Relaxed structures from a DFT study of SiH3 adsorbed on Rh(111) precovered with 1.9 acac per nm²

They can include metastable forms and reference structures, such as a clean host or a free molecule. Learned potentials proposed many of the starting structures, and made any amorphous part.

A slab (C15H24O6Rh100Si), relaxed in rev-vdW-DF2 with the first 50 atoms held:
146
Lattice="13.4753 0 0 -6.7377 11.67 0 0 0 25" pbc="T T F"
Rh 0 1.556 6
Rh 2.695 1.556 6
Rh 5.39 1.556 6
Rh 8.085 1.556 6
Rh 10.78 1.556 6
Rh -1.347 3.89 6
Rh 1.348 3.89 6
Rh 4.043 3.89 6
Rh 6.738 3.89 6
Rh 9.433 3.89 6
Rh -2.695 6.224 6
Rh 0 6.224 6
Rh 2.695 6.224 6
Rh 5.39 6.224 6
Rh 8.085 6.224 6
Rh -4.043 8.558 6
Rh -1.347 8.558 6
Rh 1.348 8.558 6
Rh 4.043 8.558 6
Rh 6.738 8.558 6
Rh -5.39 10.892 6
Rh -2.695 10.892 6
Rh 0 10.892 6
Rh 2.695 10.892 6
Rh 5.39 10.892 6
Rh 1.348 0.778 8.2
Rh 4.043 0.778 8.2
Rh 6.738 0.778 8.2
Rh 9.433 0.778 8.2
Rh 12.128 0.778 8.2
Rh 0 3.112 8.2
Rh 2.695 3.112 8.2
Rh 5.39 3.112 8.2
Rh 8.085 3.112 8.2
Rh 10.78 3.112 8.2
Rh -1.347 5.446 8.2
Rh 1.348 5.446 8.2
Rh 4.043 5.446 8.2
Rh 6.738 5.446 8.2
Rh 9.433 5.446 8.2
Rh -2.695 7.78 8.2
Rh 0 7.78 8.2
Rh 2.695 7.78 8.2
Rh 5.39 7.78 8.2
Rh 8.085 7.78 8.2
Rh -4.043 10.114 8.2
Rh -1.347 10.114 8.2
Rh 1.348 10.114 8.2
Rh 4.043 10.114 8.2
Rh 6.738 10.114 8.2
Rh 1.346 2.331 10.348
Rh 0.002 4.663 10.348
Rh 8.089 4.676 10.342
Rh 4.043 7.002 10.341
Rh 2.696 9.358 10.349
Rh 8.066 0.009 10.404
Rh 10.778 0.014 10.425
Rh 13.454 0.005 10.379
Rh 4.067 2.32 10.379
Rh 6.737 2.326 10.361
Rh 9.433 2.319 10.373
Rh 12.122 2.33 10.351
Rh -2.691 4.661 10.376
Rh 2.69 4.656 10.359
Rh 5.407 4.662 10.365
Rh -1.332 6.983 10.391
Rh 1.324 6.99 10.374
Rh 6.751 7.025 10.405
Rh 9.419 7.013 10.422
Rh -5.392 9.34 10.357
Rh -2.684 9.329 10.368
Rh 0.004 9.328 10.359
Rh 5.396 9.346 10.37
Rh -4.039 11.666 10.356
Rh -1.372 11.663 10.441
Rh 0.03 1.543 12.518
Rh 2.705 1.58 12.503
Rh 4.032 3.898 12.508
Rh 9.432 3.908 12.481
Rh -2.708 6.204 12.517
Rh 2.72 6.227 12.51
Rh 5.352 6.247 12.501
Rh -4.021 8.543 12.55
Rh 4.029 8.549 12.505
Rh -5.401 10.933 12.546
Rh 2.698 10.894 12.532
Rh 8.057 1.538 12.617
Rh 5.381 1.573 12.65
Rh 10.769 1.584 12.629
Rh -1.392 3.885 12.586
Rh 1.383 3.907 12.585
Rh 6.709 3.955 12.587
Rh 0.024 6.179 12.621
Rh 8.057 6.228 12.625
Rh -1.383 8.49 12.611
Rh 1.43 8.52 12.554
Rh -2.746 10.878 12.607
Rh -0.001 10.914 12.632
Rh 5.385 10.902 12.587
Rh 6.724 8.586 12.693
H -1.594 8.312 14.215
Si 0.085 9.211 14.249
H -0.292 10.979 14.247
O -3.77 9.772 14.279
C -0.283 3.251 14.379
C 7.754 3.314 14.398
H 0.094 2.209 14.541
C -5.04 10.275 14.504
O 5.984 1.679 14.626
O 11.033 2.218 14.598
H 8.846 3.443 14.555
C 0.73 4.309 14.626
O 0.35 5.591 14.574
O 7.695 5.71 14.601
O 5.481 10.587 14.611
C 7.282 1.95 14.708
C -1.727 3.339 14.673
C 7.012 4.566 14.657
C 7.434 9.174 14.654
C 6.035 9.419 14.851
H 7.828 8.25 15.1
H 2.41 0.503 15.247
H 5.105 5.372 15.229
H 4.2 8.346 15.232
H 10.232 4.756 15.321
H 2.211 2.993 15.527
H 2.661 4.726 15.482
C -5.057 11.395 15.523
H 0.676 0.162 15.602
H 9.145 1.33 15.632
H 5.283 3.62 15.56
C 1.831 4.02 15.623
C -2.25 4.393 15.622
C 5.802 4.585 15.557
H 7.826 0.115 15.719
H -1.571 5.251 15.68
H 5.694 7.477 15.742
C 5.209 8.458 15.664
H 0.152 9.137 15.742
C 8.063 1.185 15.752
H -4.767 10.986 16.509
H 11.13 3.929 16.62
H 1.43 4.154 16.645
H 6.136 4.829 16.582
H 7.765 1.568 16.746
H 5.09 8.885 16.675

A slab (C15H24O6Rh100Si), relaxed in rev-vdW-DF2 with the first 50 atoms held:
146
Lattice="13.4753 0 0 -6.7377 11.67 0 0 0 25" pbc="T T F"
Rh 0 1.556 6
Rh 2.695 1.556 6
Rh 5.39 1.556 6
Rh 8.085 1.556 6
Rh 10.78 1.556 6
Rh -1.347 3.89 6
Rh 1.348 3.89 6
Rh 4.043 3.89 6
Rh 6.738 3.89 6
Rh 9.433 3.89 6
Rh -2.695 6.224 6
Rh 0 6.224 6
Rh 2.695 6.224 6
Rh 5.39 6.224 6
Rh 8.085 6.224 6
Rh -4.043 8.558 6
Rh -1.347 8.558 6
Rh 1.348 8.558 6
Rh 4.043 8.558 6
Rh 6.738 8.558 6
Rh -5.39 10.892 6
Rh -2.695 10.892 6
Rh 0 10.892 6
Rh 2.695 10.892 6
Rh 5.39 10.892 6
Rh 1.348 0.778 8.2
Rh 4.043 0.778 8.2
Rh 6.738 0.778 8.2
Rh 9.433 0.778 8.2
Rh 12.128 0.778 8.2
Rh 0 3.112 8.2
Rh 2.695 3.112 8.2
Rh 5.39 3.112 8.2
Rh 8.085 3.112 8.2
Rh 10.78 3.112 8.2
Rh -1.347 5.446 8.2
Rh 1.348 5.446 8.2
Rh 4.043 5.446 8.2
Rh 6.738 5.446 8.2
Rh 9.433 5.446 8.2
Rh -2.695 7.78 8.2
Rh 0 7.78 8.2
Rh 2.695 7.78 8.2
Rh 5.39 7.78 8.2
Rh 8.085 7.78 8.2
Rh -4.043 10.114 8.2
Rh -1.347 10.114 8.2
Rh 1.348 10.114 8.2
Rh 4.043 10.114 8.2
Rh 6.738 10.114 8.2
Rh 1.346 2.328 10.348
Rh 10.776 4.656 10.345
Rh -4.042 11.655 10.346
Rh 5.397 0.004 10.353
Rh 8.096 -0.001 10.371
Rh 4.018 2.32 10.407
Rh 6.717 2.347 10.362
Rh 9.438 2.318 10.367
Rh -1.324 2.351 10.424
Rh 8.071 4.649 10.371
Rh 0 4.671 10.351
Rh 2.701 4.669 10.355
Rh 5.387 4.659 10.389
Rh -4.027 6.984 10.379
Rh -1.338 7.003 10.351
Rh 1.352 7.025 10.364
Rh 4.06 7.004 10.377
Rh 6.726 7.004 10.389
Rh -2.669 9.319 10.376
Rh 0.004 9.336 10.375
Rh 2.691 9.336 10.391
Rh 5.393 9.345 10.377
Rh 8.083 9.315 10.357
Rh 4.066 11.663 10.416
Rh 6.734 11.667 10.361
Rh 5.375 1.526 12.517
Rh 1.357 3.927 12.489
Rh 9.39 3.881 12.511
Rh -2.748 6.195 12.543
Rh 0.01 6.217 12.543
Rh 2.682 6.225 12.501
Rh 8.101 6.228 12.493
Rh 4.035 8.545 12.51
Rh -4.02 8.556 12.5
Rh -5.36 10.869 12.519
Rh -2.679 10.884 12.51
Rh -0.036 10.907 12.524
Rh 2.662 1.537 12.588
Rh 0.021 1.623 12.582
Rh 8.028 1.575 12.576
Rh 10.787 1.561 12.632
Rh -1.376 3.945 12.629
Rh 4.002 3.896 12.571
Rh 5.373 6.222 12.594
Rh 1.345 8.54 12.594
Rh 6.765 8.556 12.57
Rh 2.687 10.838 12.646
Rh 6.723 3.888 12.727
Rh -1.343 8.55 12.726
Rh 5.44 10.867 12.741
H 12.028 2.375 13.6
Si 9.361 0.832 14.271
O 1.287 1.202 14.285
O -1.856 5.357 14.281
H 2.632 10.617 14.256
C -0.756 6.183 14.495
C -5.638 11.51 14.485
O 5.587 5.921 14.618
O 1.018 8.552 14.636
O 6.702 8.785 14.609
O 3.938 3.6 14.655
C -1.193 7.603 14.67
C 6.391 11.165 14.684
C 6.323 3.612 14.833
C 6.555 5.055 14.768
H 8.145 6.529 14.902
C -0.268 8.679 14.872
C 5.956 9.817 14.913
H -2.182 7.717 15.136
H 12.541 0.284 15.173
C 4.991 3.13 15.166
H 0.5 4.576 15.217
H -3.617 11.202 15.16
H 7.133 3.043 15.299
H -0.248 10.799 15.251
H 8.653 4.863 15.373
C 7.828 5.588 15.392
H 4.154 8.715 15.365
C 0.23 5.608 15.491
H 1.141 6.22 15.534
H -4.724 9.829 15.497
C -4.64 10.923 15.462
C -0.664 9.879 15.696
H 9.348 0.855 15.778
C 4.779 9.511 15.801
H -1.753 9.978 15.787
H 4.162 10.395 16.006
H 5.511 1.258 16.07
H 3.811 1.785 16.345
C 4.853 2.119 16.269
H 7.595 5.852 16.44
H -0.239 5.589 16.493
H -4.833 11.333 16.472
H -0.224 9.763 16.703
H 5.179 9.124 16.754
H 5.174 2.56 17.227

A slab (C15H24O6Rh100Si), relaxed in rev-vdW-DF2 with the first 50 atoms held:
146
Lattice="13.4753 0 0 -6.7377 11.67 0 0 0 25" pbc="T T F"
Rh 0 1.556 6
Rh 2.695 1.556 6
Rh 5.39 1.556 6
Rh 8.085 1.556 6
Rh 10.78 1.556 6
Rh -1.347 3.89 6
Rh 1.348 3.89 6
Rh 4.043 3.89 6
Rh 6.738 3.89 6
Rh 9.433 3.89 6
Rh -2.695 6.224 6
Rh 0 6.224 6
Rh 2.695 6.224 6
Rh 5.39 6.224 6
Rh 8.085 6.224 6
Rh -4.043 8.558 6
Rh -1.347 8.558 6
Rh 1.348 8.558 6
Rh 4.043 8.558 6
Rh 6.738 8.558 6
Rh -5.39 10.892 6
Rh -2.695 10.892 6
Rh 0 10.892 6
Rh 2.695 10.892 6
Rh 5.39 10.892 6
Rh 1.348 0.778 8.2
Rh 4.043 0.778 8.2
Rh 6.738 0.778 8.2
Rh 9.433 0.778 8.2
Rh 12.128 0.778 8.2
Rh 0 3.112 8.2
Rh 2.695 3.112 8.2
Rh 5.39 3.112 8.2
Rh 8.085 3.112 8.2
Rh 10.78 3.112 8.2
Rh -1.347 5.446 8.2
Rh 1.348 5.446 8.2
Rh 4.043 5.446 8.2
Rh 6.738 5.446 8.2
Rh 9.433 5.446 8.2
Rh -2.695 7.78 8.2
Rh 0 7.78 8.2
Rh 2.695 7.78 8.2
Rh 5.39 7.78 8.2
Rh 8.085 7.78 8.2
Rh -4.043 10.114 8.2
Rh -1.347 10.114 8.2
Rh 1.348 10.114 8.2
Rh 4.043 10.114 8.2
Rh 6.738 10.114 8.2
Rh 2.7 4.668 10.343
Rh 10.78 4.657 10.346
Rh -4.043 11.66 10.349
Rh 5.396 0.009 10.373
Rh 8.093 0.001 10.37
Rh 13.471 -0.001 10.362
Rh 1.347 2.329 10.353
Rh 4.019 2.323 10.4
Rh 6.708 2.345 10.378
Rh 9.438 2.319 10.366
Rh -1.324 2.353 10.422
Rh 0.002 4.673 10.354
Rh 5.383 4.668 10.381
Rh 8.076 4.655 10.36
Rh -4.029 6.982 10.38
Rh -1.338 7.002 10.353
Rh 1.35 7.023 10.368
Rh 4.052 7.008 10.372
Rh 6.725 7.006 10.395
Rh -2.668 9.322 10.373
Rh 0.005 9.335 10.372
Rh 2.69 9.336 10.392
Rh 5.393 9.345 10.379
Rh 8.083 9.318 10.357
Rh 4.065 11.663 10.415
Rh 1.374 3.926 12.495
Rh 9.392 3.886 12.51
Rh -2.754 6.195 12.549
Rh 2.693 6.205 12.505
Rh 8.094 6.216 12.498
Rh 4.035 8.545 12.509
Rh -4.023 8.552 12.501
Rh -5.36 10.873 12.529
Rh -2.687 10.864 12.499
Rh -0.027 10.893 12.515
Rh 5.357 1.523 12.573
Rh 0.014 1.626 12.577
Rh 2.649 1.555 12.592
Rh 8.037 1.575 12.57
Rh 10.783 1.566 12.63
Rh -1.371 3.95 12.633
Rh 4.038 3.886 12.632
Rh 6.731 3.904 12.621
Rh 0.017 6.215 12.55
Rh 5.367 6.227 12.599
Rh 1.349 8.536 12.6
Rh 6.771 8.555 12.569
Rh 2.688 10.838 12.648
Rh -1.345 8.545 12.716
Rh 5.439 10.865 12.733
H 12.022 2.377 13.599
Si 9.36 0.834 14.274
O 1.235 1.227 14.289
O -1.854 5.367 14.284
H 2.64 10.615 14.255
O 4.771 1.872 14.494
C -0.763 6.2 14.501
C -5.656 11.534 14.494
C 4.728 3.217 14.604
O 0.999 8.577 14.637
O 6.745 8.791 14.61
C 6.114 3.8 14.675
O 5.475 6.103 14.682
C -1.206 7.62 14.666
C 6.38 11.158 14.684
C -0.289 8.704 14.863
C 5.976 9.802 14.919
C 6.338 5.192 14.967
H 6.833 3.106 15.132
H -2.198 7.731 15.126
H 12.513 0.264 15.172
H 0.481 4.601 15.248
H -0.313 10.842 15.204
H -3.635 11.353 15.211
H 2.713 3.208 15.378
H 7.882 6.607 15.448
H 4.197 8.661 15.36
H 3.551 4.795 15.537
C 0.215 5.637 15.511
H -4.651 9.889 15.483
C -4.639 10.987 15.475
C 3.672 3.706 15.58
H 1.125 6.249 15.552
H 8.359 4.883 15.704
C -0.701 9.915 15.661
H 9.361 0.854 15.779
C 7.541 5.613 15.77
C 4.8 9.472 15.799
H -1.791 9.996 15.758
H 4.164 10.342 15.999
H -0.26 5.631 16.51
H -4.881 11.356 16.491
H 3.995 3.426 16.602
H -0.254 9.829 16.668
H 7.227 5.696 16.826
H 5.202 9.094 16.756

A slab (C15H24O6Rh100Si), relaxed in rev-vdW-DF2 with the first 50 atoms held:
146
Lattice="13.4753 0 0 -6.7377 11.67 0 0 0 25" pbc="T T F"
Rh 0 1.556 6
Rh 2.695 1.556 6
Rh 5.39 1.556 6
Rh 8.085 1.556 6
Rh 10.78 1.556 6
Rh -1.347 3.89 6
Rh 1.348 3.89 6
Rh 4.043 3.89 6
Rh 6.738 3.89 6
Rh 9.433 3.89 6
Rh -2.695 6.224 6
Rh 0 6.224 6
Rh 2.695 6.224 6
Rh 5.39 6.224 6
Rh 8.085 6.224 6
Rh -4.043 8.558 6
Rh -1.347 8.558 6
Rh 1.348 8.558 6
Rh 4.043 8.558 6
Rh 6.738 8.558 6
Rh -5.39 10.892 6
Rh -2.695 10.892 6
Rh 0 10.892 6
Rh 2.695 10.892 6
Rh 5.39 10.892 6
Rh 1.348 0.778 8.2
Rh 4.043 0.778 8.2
Rh 6.738 0.778 8.2
Rh 9.433 0.778 8.2
Rh 12.128 0.778 8.2
Rh 0 3.112 8.2
Rh 2.695 3.112 8.2
Rh 5.39 3.112 8.2
Rh 8.085 3.112 8.2
Rh 10.78 3.112 8.2
Rh -1.347 5.446 8.2
Rh 1.348 5.446 8.2
Rh 4.043 5.446 8.2
Rh 6.738 5.446 8.2
Rh 9.433 5.446 8.2
Rh -2.695 7.78 8.2
Rh 0 7.78 8.2
Rh 2.695 7.78 8.2
Rh 5.39 7.78 8.2
Rh 8.085 7.78 8.2
Rh -4.043 10.114 8.2
Rh -1.347 10.114 8.2
Rh 1.348 10.114 8.2
Rh 4.043 10.114 8.2
Rh 6.738 10.114 8.2
Rh 4.042 6.999 10.341
Rh 2.69 9.349 10.347
Rh 8.065 0.01 10.396
Rh 1.346 2.335 10.365
Rh 4.065 2.321 10.38
Rh 6.734 2.327 10.36
Rh 9.421 2.336 10.361
Rh 12.119 2.337 10.35
Rh 0.002 4.665 10.377
Rh 2.689 4.655 10.366
Rh 5.409 4.661 10.36
Rh 8.093 4.68 10.352
Rh 10.775 4.668 10.362
Rh -1.351 6.987 10.409
Rh 1.329 6.994 10.366
Rh 6.754 7.026 10.402
Rh 9.421 7.007 10.449
Rh -5.39 9.335 10.359
Rh -2.689 9.327 10.368
Rh 0 9.326 10.357
Rh 5.398 9.336 10.368
Rh -4.04 11.666 10.351
Rh -1.375 11.664 10.439
Rh 4.043 11.657 10.378
Rh 6.717 11.664 10.36
Rh -0.001 1.566 12.502
Rh 2.7 1.571 12.501
Rh 10.772 1.558 12.505
Rh 4.043 3.903 12.502
Rh 9.471 3.875 12.512
Rh 2.713 6.233 12.501
Rh 5.348 6.251 12.498
Rh 4.026 8.555 12.504
Rh -5.412 10.942 12.537
Rh 2.708 10.907 12.523
Rh 8.081 1.551 12.621
Rh -1.329 3.87 12.595
Rh 1.363 3.867 12.588
Rh 6.72 3.952 12.581
Rh -2.711 6.184 12.587
Rh 8.038 6.242 12.614
Rh -1.383 8.504 12.608
Rh 1.429 8.525 12.554
Rh -4.023 8.56 12.553
Rh -2.751 10.893 12.607
Rh 0.002 10.933 12.615
Rh 5.382 10.918 12.593
Rh 5.391 1.582 12.656
Rh 0.027 6.185 12.654
Rh 6.718 8.596 12.692
H -1.595 8.515 14.233
Si 0.091 9.263 14.236
H -0.282 11.023 14.233
O -3.778 9.811 14.281
C 7.765 3.38 14.429
O -2.696 5.326 14.464
C -5.051 10.306 14.502
O 6.038 1.693 14.626
H 8.842 3.575 14.615
C -1.517 4.667 14.579
O 7.582 5.769 14.577
O 5.463 10.585 14.619
C 7.333 1.993 14.695
O 1.45 4.064 14.677
C 6.958 4.593 14.651
C -0.364 5.631 14.706
C 7.434 9.195 14.653
C 6.033 9.424 14.855
C 0.966 5.196 15.042
H 7.84 8.273 15.093
H 2.388 0.551 15.22
H 5.01 5.329 15.169
H -0.679 6.551 15.216
H 11.107 2.795 15.267
H 4.205 8.357 15.254
H 0.649 0.231 15.528
C -1.564 3.493 15.542
H 5.245 3.591 15.537
C 5.729 4.574 15.525
H 2.845 6.111 15.527
C -5.088 11.45 15.492
H 9.216 1.387 15.601
H -0.612 2.947 15.553
H 7.936 0.145 15.657
C 8.137 1.221 15.722
H 5.704 7.467 15.716
C 5.223 8.451 15.669
H 0.178 9.189 15.732
C 1.832 6.028 15.949
H 1.42 7.029 16.124
H -4.831 11.063 16.496
H -1.772 3.881 16.558
H 6.032 4.85 16.552
H 7.839 1.568 16.729
H 5.129 8.857 16.693
H 1.919 5.5 16.914
